Relaxed structures: F-43m CdTe(100) on I41/amd Mg2NF(001)

4 cells of CdTe(100) on 5 of Mg2NF(001), with [011] along [120]; the film is strained by +0.7% and +0.7% in the plane and −0.9% along its normal. The learned potential PET-MAD placed the film on the substrate, for up to three pairs of terminations. DFT then relaxed up to 6 Å on each side of the interface, with the rest of the substrate held and the rest of the film rigid, and the same atoms of each slab alone.

The interface (28 Cd, 40 F, 80 Mg, 40 N and 28 Te atoms), relaxed in r2SCAN+rVV10:
216
Lattice="4.1561 8.3123 0 -8.3123 4.1561 0 0 0 53.76" pbc="T T F"
Mg -2.082 2.078 6.652
F -0.002 2.078 6.714
Mg -6.238 6.234 6.652
F -4.158 6.234 6.714
Mg -2.082 6.234 6.652
F -0.002 6.234 6.714
Mg 2.074 6.234 6.652
F -4.158 10.39 6.714
Mg -2.082 10.39 6.652
F -0.002 10.39 6.714
N -6.238 4.156 6.983
N -2.082 4.156 6.983
N 2.074 4.156 6.983
N -2.082 8.312 6.983
N 2.074 8.312 6.983
Mg -4.159 4.154 7.241
Mg -0.003 4.154 7.241
Mg -4.159 8.31 7.241
Mg -0.003 8.31 7.241
Mg 4.153 8.31 7.241
Mg -6.236 4.155 9.08
Mg -2.08 4.155 9.08
Mg 2.076 4.155 9.08
Mg -2.08 8.312 9.08
Mg 2.076 8.312 9.08
F -2.08 2.076 9.512
N -4.158 4.156 9.456
N -0.002 4.156 9.456
F -6.236 6.233 9.512
F -2.079 6.233 9.512
F 2.077 6.233 9.512
N -4.158 8.312 9.456
N -0.001 8.312 9.456
N 4.155 8.312 9.456
F -2.08 10.389 9.512
Mg -0.002 2.077 9.845
Mg -4.158 6.234 9.845
Mg -0.002 6.233 9.845
Mg -4.158 10.39 9.845
Mg -0.002 10.39 9.845
Mg 0 0 11.587
Mg -4.156 4.156 11.587
Mg 0 4.156 11.587
Mg -4.156 8.312 11.587
Mg 0 8.312 11.587
N -4.156 2.078 11.956
N 0 2.078 11.956
F -6.234 4.156 11.956
F -2.078 4.156 11.956
F 2.078 4.156 11.956
N -4.156 6.234 11.956
N 0 6.234 11.956
F -2.078 8.312 11.956
F 2.078 8.312 11.956
N -4.156 10.39 11.956
Mg -2.078 2.078 12.324
Mg -6.234 6.234 12.324
Mg -2.078 6.234 12.324
Mg 2.078 6.234 12.324
Mg -2.078 10.39 12.324
Mg -4.156 2.078 14.084
Mg 0 2.078 14.084
Mg -4.156 6.234 14.084
Mg 0 6.234 14.084
Mg -4.156 10.39 14.084
F 0 0 14.452
N -2.078 2.078 14.452
F -4.156 4.156 14.452
F 0 4.156 14.452
N -6.234 6.234 14.452
N -2.078 6.234 14.452
N 2.078 6.234 14.452
F -4.156 8.312 14.452
F 0 8.312 14.452
N -2.078 10.39 14.452
Mg -6.234 4.156 14.821
Mg -2.078 4.156 14.821
Mg 2.078 4.156 14.821
Mg -2.078 8.312 14.821
Mg 2.078 8.312 14.821
Mg -2.078 2.078 16.58
Mg -6.234 6.234 16.58
Mg -2.078 6.234 16.58
Mg 2.078 6.234 16.58
Mg -2.078 10.39 16.58
F -4.156 2.078 16.949
F 0 2.078 16.949
N -6.234 4.156 16.949
N -2.078 4.156 16.949
N 2.078 4.156 16.949
F -4.156 6.234 16.949
F 0 6.234 16.949
N -2.078 8.312 16.949
N 2.078 8.312 16.949
F -4.156 10.39 16.949
Mg 0 0 17.318
Mg -4.156 4.156 17.318
Mg 0 4.156 17.318
Mg -4.156 8.312 17.318
Mg 0 8.312 17.318
Mg -6.234 4.156 19.077
Mg -2.078 4.156 19.077
Mg 2.078 4.156 19.077
Mg -2.078 8.312 19.077
Mg 2.078 8.312 19.077
N 0 0 19.445
F -2.078 2.078 19.445
N -4.156 4.156 19.445
N 0 4.156 19.445
F -6.234 6.234 19.445
F -2.078 6.234 19.445
F 2.078 6.234 19.445
N -4.156 8.312 19.445
N 0 8.312 19.445
F -2.078 10.39 19.445
Mg -4.156 2.078 19.814
Mg 0 2.078 19.814
Mg -4.156 6.234 19.814
Mg 0 6.234 19.814
Mg -4.156 10.39 19.814
Mg -4.156 4.17 21.559
Mg 0 4.156 21.575
Mg -4.156 8.298 21.559
Mg 0.007 8.317 21.622
Mg 4.15 8.308 21.622
F -6.248 4.133 21.794
F -2.063 8.336 21.793
N -0.038 2.084 21.944
N -4.156 6.235 21.919
N 0.039 6.229 21.944
N -4.125 2.101 21.95
F -2.07 4.176 21.963
F -6.242 8.293 21.96
N -4.186 10.368 21.95
Mg -2.079 2.15 22.319
Mg -6.236 6.195 22.281
Mg 2.08 6.163 22.319
Mg -2.075 6.275 22.281
F 2.078 8.313 22.306
Mg -2.078 10.39 22.285
Mg -4.196 2.124 24.102
Mg 0.027 2.074 24.115
Mg -4.156 6.235 24.099
Mg -0.025 6.24 24.115
Mg -4.115 10.345 24.101
F 0.067 8.33 24.215
F 4.091 8.296 24.212
N -6.239 6.144 24.341
N -2.072 6.327 24.34
N -2.078 10.391 24.39
F 0.001 4.157 24.462
Mg 2.079 8.313 24.506
N -2.077 2.13 24.556
F -4.126 4.16 24.566
N 2.078 6.184 24.556
F -4.185 8.31 24.569
Mg -2.056 4.333 24.826
Mg -6.255 8.137 24.829
Mg -6.27 4.139 24.861
Mg -2.041 8.331 24.863
Cd -2.526 2.238 26.789
Cd 2.527 6.08 26.789
Te -2.129 4.877 27.702
Te -6.185 7.6 27.705
Te -0.244 8.739 27.691
Te -3.922 12.059 27.689
Cd -4.155 6.241 29.236
Cd -2.081 10.4 29.225
Cd -0.002 4.161 29.382
Cd 2.073 8.318 29.405
Te -5.197 4.163 30.89
Te -3.118 8.322 30.89
Te -1.047 2.087 30.983
Te 1.042 6.235 30.983
Cd -3.119 3.124 32.549
Cd -7.275 5.202 32.549
Cd -1.041 7.28 32.549
Cd -5.197 9.358 32.549
Te -2.08 5.202 34.166
Te -6.236 7.28 34.166
Te -0.002 9.358 34.166
Te -4.158 11.437 34.166
Cd -0.002 4.163 35.784
Cd -4.158 6.241 35.784
Cd 2.076 8.319 35.784
Cd -2.08 10.397 35.784
Te -1.041 2.085 37.402
Te -5.197 4.163 37.402
Te 1.037 6.241 37.402
Te -3.119 8.319 37.402
Cd -3.119 3.124 39.019
Cd -7.275 5.202 39.019
Cd -1.041 7.28 39.019
Cd -5.197 9.358 39.019
Te -2.08 5.202 40.637
Te -6.236 7.28 40.637
Te -0.002 9.358 40.637
Te -4.158 11.437 40.637
Cd -0.002 4.163 42.254
Cd -4.158 6.241 42.254
Cd 2.076 8.319 42.254
Cd -2.08 10.397 42.254
Te -1.034 2.099 43.864
Te -5.202 4.15 43.863
Te 1.032 6.229 43.863
Te -3.112 8.334 43.864
Cd -3.118 3.124 45.499
Cd -7.272 5.206 45.498
Cd -1.037 7.284 45.498
Cd -5.196 9.359 45.499
Cd -0.008 4.169 47.175
Te -2.361 5.347 47.159
Te -5.965 7.149 47.166
Te 0.269 9.227 47.166
Cd -2.086 10.403 47.175
Te -4.44 11.582 47.159

The strained slab of F-43m CdTe(100) alone (28 Cd and 28 Te atoms), relaxed in r2SCAN+rVV10:
56
Lattice="4.1561 8.3123 0 -8.3123 4.1561 0 0 0 33.6" pbc="T T F"
Cd -3.115 3.133 7.008
Te -1.933 5.498 7.037
Te -6.376 7.002 7.036
Te -0.142 9.08 7.035
Cd -5.192 9.366 7.007
Te -4.011 11.732 7.037
Cd 0.001 4.17 8.697
Cd -4.156 6.248 8.698
Cd 2.079 8.326 8.697
Cd -2.077 10.403 8.697
Te -1.052 2.098 10.335
Te -5.178 4.161 10.336
Te 1.056 6.24 10.336
Te -3.131 8.332 10.336
Cd -3.116 3.129 11.945
Cd -7.272 5.207 11.945
Cd -1.038 7.285 11.945
Cd -5.194 9.363 11.945
Te -2.077 5.207 13.563
Te -6.233 7.285 13.563
Te 0.001 9.363 13.563
Te -4.155 11.441 13.563
Cd 0.001 4.168 15.181
Cd -4.155 6.246 15.181
Cd 2.079 8.324 15.181
Cd -2.077 10.402 15.181
Te -1.038 2.09 16.798
Te -5.194 4.168 16.798
Te 1.041 6.246 16.798
Te -3.116 8.324 16.798
Cd -3.116 3.129 18.416
Cd -7.272 5.207 18.416
Cd -1.038 7.285 18.416
Cd -5.194 9.363 18.416
Te -2.077 5.207 20.033
Te -6.233 7.285 20.033
Te 0.001 9.363 20.033
Te -4.155 11.441 20.033
Cd 0.001 4.168 21.651
Cd -4.155 6.246 21.651
Cd 2.079 8.324 21.651
Cd -2.077 10.402 21.651
Te -1.03 2.104 23.26
Te -5.199 4.155 23.26
Te 1.035 6.233 23.26
Te -3.109 8.338 23.26
Cd -3.115 3.129 24.895
Cd -7.268 5.21 24.894
Cd -1.034 7.288 24.894
Cd -5.193 9.363 24.895
Cd -0.005 4.174 26.572
Te -2.358 5.352 26.555
Te -5.962 7.153 26.562
Te 0.272 9.231 26.562
Cd -2.083 10.408 26.572
Te -4.436 11.586 26.555

The interface (28 Cd, 40 F, 80 Mg, 40 N and 28 Te atoms), relaxed in r2SCAN+rVV10:
216
Lattice="4.1561 8.3123 0 -8.3123 4.1561 0 0 0 57.6" pbc="T T F"
Mg -2.082 2.078 6.81
Mg -6.238 6.234 6.81
Mg -2.082 6.234 6.81
Mg 2.074 6.234 6.81
Mg -2.082 10.39 6.81
F -0.002 2.078 6.871
F -4.158 6.234 6.871
F -0.002 6.234 6.871
F -4.158 10.39 6.871
F -0.002 10.39 6.871
N -6.238 4.156 7.14
N -2.082 4.156 7.14
N 2.074 4.156 7.14
N -2.082 8.312 7.14
N 2.074 8.312 7.14
Mg -4.159 4.154 7.398
Mg -0.003 4.154 7.398
Mg -4.159 8.31 7.398
Mg -0.003 8.31 7.398
Mg 4.153 8.31 7.398
Mg -6.236 4.155 9.237
Mg -2.08 4.155 9.237
Mg 2.076 4.155 9.237
Mg -2.08 8.312 9.237
Mg 2.076 8.312 9.237
N -4.158 4.156 9.613
N -0.002 4.156 9.613
N -4.158 8.312 9.613
N -0.001 8.312 9.613
N 4.155 8.312 9.613
F -2.08 2.076 9.67
F -6.236 6.233 9.67
F -2.079 6.233 9.67
F 2.077 6.233 9.67
F -2.08 10.389 9.67
Mg -0.002 2.077 10.002
Mg -4.158 6.234 10.002
Mg -0.002 6.233 10.002
Mg -4.158 10.39 10.002
Mg -0.002 10.39 10.002
Mg 0 0 11.744
Mg -4.156 4.156 11.744
Mg 0 4.156 11.744
Mg -4.156 8.312 11.744
Mg 0 8.312 11.744
N -4.156 2.078 12.113
N 0 2.078 12.113
F -6.234 4.156 12.113
F -2.078 4.156 12.113
F 2.078 4.156 12.113
N -4.156 6.234 12.113
N 0 6.234 12.113
F -2.078 8.312 12.113
F 2.078 8.312 12.113
N -4.156 10.39 12.113
Mg -2.078 2.078 12.482
Mg -6.234 6.234 12.482
Mg -2.078 6.234 12.482
Mg 2.078 6.234 12.482
Mg -2.078 10.39 12.482
Mg -4.156 2.078 14.241
Mg 0 2.078 14.241
Mg -4.156 6.234 14.241
Mg 0 6.234 14.241
Mg -4.156 10.39 14.241
F 0 0 14.61
N -2.078 2.078 14.61
F -4.156 4.156 14.61
F 0 4.156 14.61
N -6.234 6.234 14.61
N -2.078 6.234 14.61
N 2.078 6.234 14.61
F -4.156 8.312 14.61
F 0 8.312 14.61
N -2.078 10.39 14.61
Mg -6.234 4.156 14.978
Mg -2.078 4.156 14.978
Mg 2.078 4.156 14.978
Mg -2.078 8.312 14.978
Mg 2.078 8.312 14.978
Mg -2.078 2.078 16.737
Mg -6.234 6.234 16.737
Mg -2.078 6.234 16.737
Mg 2.078 6.234 16.737
Mg -2.078 10.39 16.737
F -4.156 2.078 17.106
F 0 2.078 17.106
N -6.234 4.156 17.106
N -2.078 4.156 17.106
N 2.078 4.156 17.106
F -4.156 6.234 17.106
F 0 6.234 17.106
N -2.078 8.312 17.106
N 2.078 8.312 17.106
F -4.156 10.39 17.106
Mg 0 0 17.475
Mg -4.156 4.156 17.475
Mg 0 4.156 17.475
Mg -4.156 8.312 17.475
Mg 0 8.312 17.475
Mg -6.234 4.156 19.234
Mg -2.078 4.156 19.234
Mg 2.078 4.156 19.234
Mg -2.078 8.312 19.234
Mg 2.078 8.312 19.234
N 0 0 19.603
F -2.078 2.078 19.603
N -4.156 4.156 19.603
N 0 4.156 19.603
F -6.234 6.234 19.603
F -2.078 6.234 19.603
F 2.078 6.234 19.603
N -4.156 8.312 19.603
N 0 8.312 19.603
F -2.078 10.39 19.603
Mg -4.156 2.078 19.971
Mg 0 2.078 19.971
Mg -4.156 6.234 19.971
Mg 0 6.234 19.971
Mg -4.156 10.39 19.971
Mg -0.005 0.001 21.736
Mg -4.158 4.16 21.737
Mg -0.001 4.156 21.722
Mg -4.157 8.307 21.736
Mg 0.002 8.31 21.736
N -0.006 2.083 22.121
F -6.24 4.157 22.127
F -2.078 4.156 22.069
F 2.076 4.154 22.068
N -4.157 6.234 22.105
N 0.004 6.228 22.121
F -2.075 8.309 22.131
N -4.161 10.392 22.104
N 0.002 10.387 22.104
F 2.077 8.312 22.154
Mg -2.081 2.095 22.465
Mg -6.234 6.244 22.484
Mg -2.081 6.221 22.484
Mg 2.078 6.215 22.465
Mg -2.08 10.39 22.461
Mg 0.007 2.092 24.312
Mg -4.158 6.232 24.284
Mg -0.01 6.216 24.311
Mg -4.147 10.383 24.277
Mg -0.014 10.393 24.274
N -2.08 2.083 24.591
F -4.163 4.157 24.599
N -6.236 6.223 24.598
N -2.08 6.239 24.601
N 2.077 6.227 24.591
F -4.152 8.308 24.608
N -2.081 10.389 24.573
F 0.012 8.309 24.709
F 4.139 8.311 24.726
F -0.003 4.154 24.845
Mg -6.238 4.149 24.872
Mg -2.079 8.315 24.869
Mg 2.075 8.311 24.89
Mg -2.086 4.188 25.017
Mg -6.232 8.274 25.018
Te -3.016 2.612 27.4
Te -5.396 9.793 27.425
Cd -4.489 3.633 29.518
Cd -4.01 8.639 29.536
Cd -1.611 2.197 29.671
Cd 1.423 5.879 29.669
Te -4.257 6.139 30.928
Te -2.168 10.299 30.995
Te -0.1 4.052 31.132
Te 1.973 8.206 31.174
Cd -2.24 5.162 32.675
Cd -6.266 7.122 32.679
Cd -0.169 9.271 32.694
Cd -4.179 11.324 32.689
Te -3.213 3.024 34.297
Te -7.37 5.102 34.297
Te -1.135 7.18 34.297
Te -5.292 9.258 34.297
Cd -1.135 1.985 35.915
Cd -5.292 4.063 35.915
Cd 0.943 6.141 35.915
Cd -3.213 8.219 35.915
Te -0.096 4.063 37.532
Te -4.253 6.141 37.532
Te 1.982 8.219 37.532
Te -2.174 10.297 37.532
Cd -2.174 5.102 39.15
Cd -6.331 7.18 39.15
Cd -0.096 9.258 39.15
Cd -4.253 11.336 39.15
Te -3.213 3.024 40.767
Te -7.37 5.102 40.767
Te -1.135 7.18 40.767
Te -5.292 9.258 40.767
Cd -1.135 1.985 42.385
Cd -5.292 4.063 42.385
Cd 0.943 6.141 42.385
Cd -3.213 8.219 42.385
Te -0.096 4.063 44.002
Te -4.253 6.141 44.002
Te 1.982 8.219 44.002
Te -2.174 10.297 44.002
Cd -2.194 5.114 45.608
Cd -6.311 7.168 45.611
Cd -0.076 9.246 45.611
Cd -4.272 11.348 45.608
Te -3.224 3.032 47.241
Te -7.379 5.106 47.245
Te -1.145 7.184 47.245
Te -5.302 9.267 47.241
Cd -0.88 2.538 48.74
Cd -5.573 3.533 48.747
Cd 0.661 5.611 48.747
Cd -2.958 8.772 48.74
Te -0.044 4.039 50.804
Te -2.122 10.273 50.804

The strained slab of F-43m CdTe(100) alone (28 Cd and 28 Te atoms), relaxed in r2SCAN+rVV10:
56
Lattice="4.1561 8.3123 0 -8.3123 4.1561 0 0 0 38.4" pbc="T T F"
Te -3.258 2.937 7.541
Te -5.335 9.179 7.54
Cd -1.679 2.265 9.591
Cd -4.744 3.8 9.589
Cd 1.487 5.874 9.59
Cd -3.756 8.505 9.59
Te -0.104 4.062 11.108
Te -4.251 6.14 11.104
Te 1.982 8.214 11.106
Te -2.179 10.3 11.108
Cd -2.178 5.103 12.738
Cd -6.35 7.143 12.732
Cd -0.116 9.221 12.732
Cd -4.255 11.337 12.739
Te -3.222 3.006 14.346
Te -7.378 5.084 14.346
Te -1.144 7.162 14.346
Te -5.3 9.241 14.346
Cd -1.144 1.967 15.964
Cd -5.3 4.045 15.964
Cd 0.934 6.123 15.964
Cd -3.222 8.202 15.964
Te -0.105 4.045 17.581
Te -4.261 6.123 17.581
Te 1.973 8.202 17.581
Te -2.183 10.28 17.581
Cd -2.183 5.084 19.199
Cd -6.339 7.162 19.199
Cd -0.105 9.241 19.199
Cd -4.261 11.319 19.199
Te -3.222 3.006 20.816
Te -7.378 5.084 20.816
Te -1.144 7.162 20.816
Te -5.3 9.241 20.816
Cd -1.144 1.967 22.434
Cd -5.3 4.045 22.434
Cd 0.934 6.123 22.434
Cd -3.222 8.202 22.434
Te -0.105 4.045 24.052
Te -4.261 6.123 24.052
Te 1.973 8.202 24.052
Te -2.183 10.28 24.052
Cd -2.202 5.096 25.657
Cd -6.319 7.15 25.66
Cd -0.085 9.228 25.66
Cd -4.28 11.33 25.657
Te -3.233 3.015 27.29
Te -7.388 5.088 27.294
Te -1.154 7.166 27.294
Te -5.311 9.249 27.29
Cd -0.889 2.52 28.789
Cd -5.582 3.515 28.796
Cd 0.652 5.593 28.796
Cd -2.967 8.755 28.789
Te -0.053 4.021 30.853
Te -2.131 10.255 30.853
